Relaxed surfaces of La2Hf3N6 (C2/m)

Miller indices refer to the conventional cell with roughly a = 5.8 Å, b = 10.1 Å, c = 6.0 Å, beta = 108.9°. A slab's termination, or an adsorbate's site, needn't be the most stable one. Unless it was free, the lattice is the bulk crystal's, which may come from another functional.

A (001) slab (6 Hf, 4 La and 12 N atoms), relaxed in r2SCAN:
22
Lattice="5.6805 0 0 -2.8161 4.9333 0 0 0 27.4387" pbc="T T F"
La -1.439 4.141 8.153
N 0.316 4.157 9.533
N 3.414 2.631 9.605
N 0.571 0.762 9.661
Hf 2.495 0.974 10.643
Hf -0.343 2.493 10.752
Hf 2.497 4.205 10.888
N 4.215 0.854 11.895
N 1.505 2.583 11.9
N -1.36 3.999 12.055
La 3.353 2.422 13.735
La 0.466 4.155 13.704
N -0.502 2.578 15.383
N 2.42 0.791 15.544
N 2.314 3.994 15.539
Hf 1.322 2.373 16.55
Hf -1.518 4.085 16.686
Hf 4.141 0.671 16.796
N 0.384 0.883 17.778
N 0.406 3.946 17.834
N 3.503 2.42 17.906
La -0.423 2.436 19.286
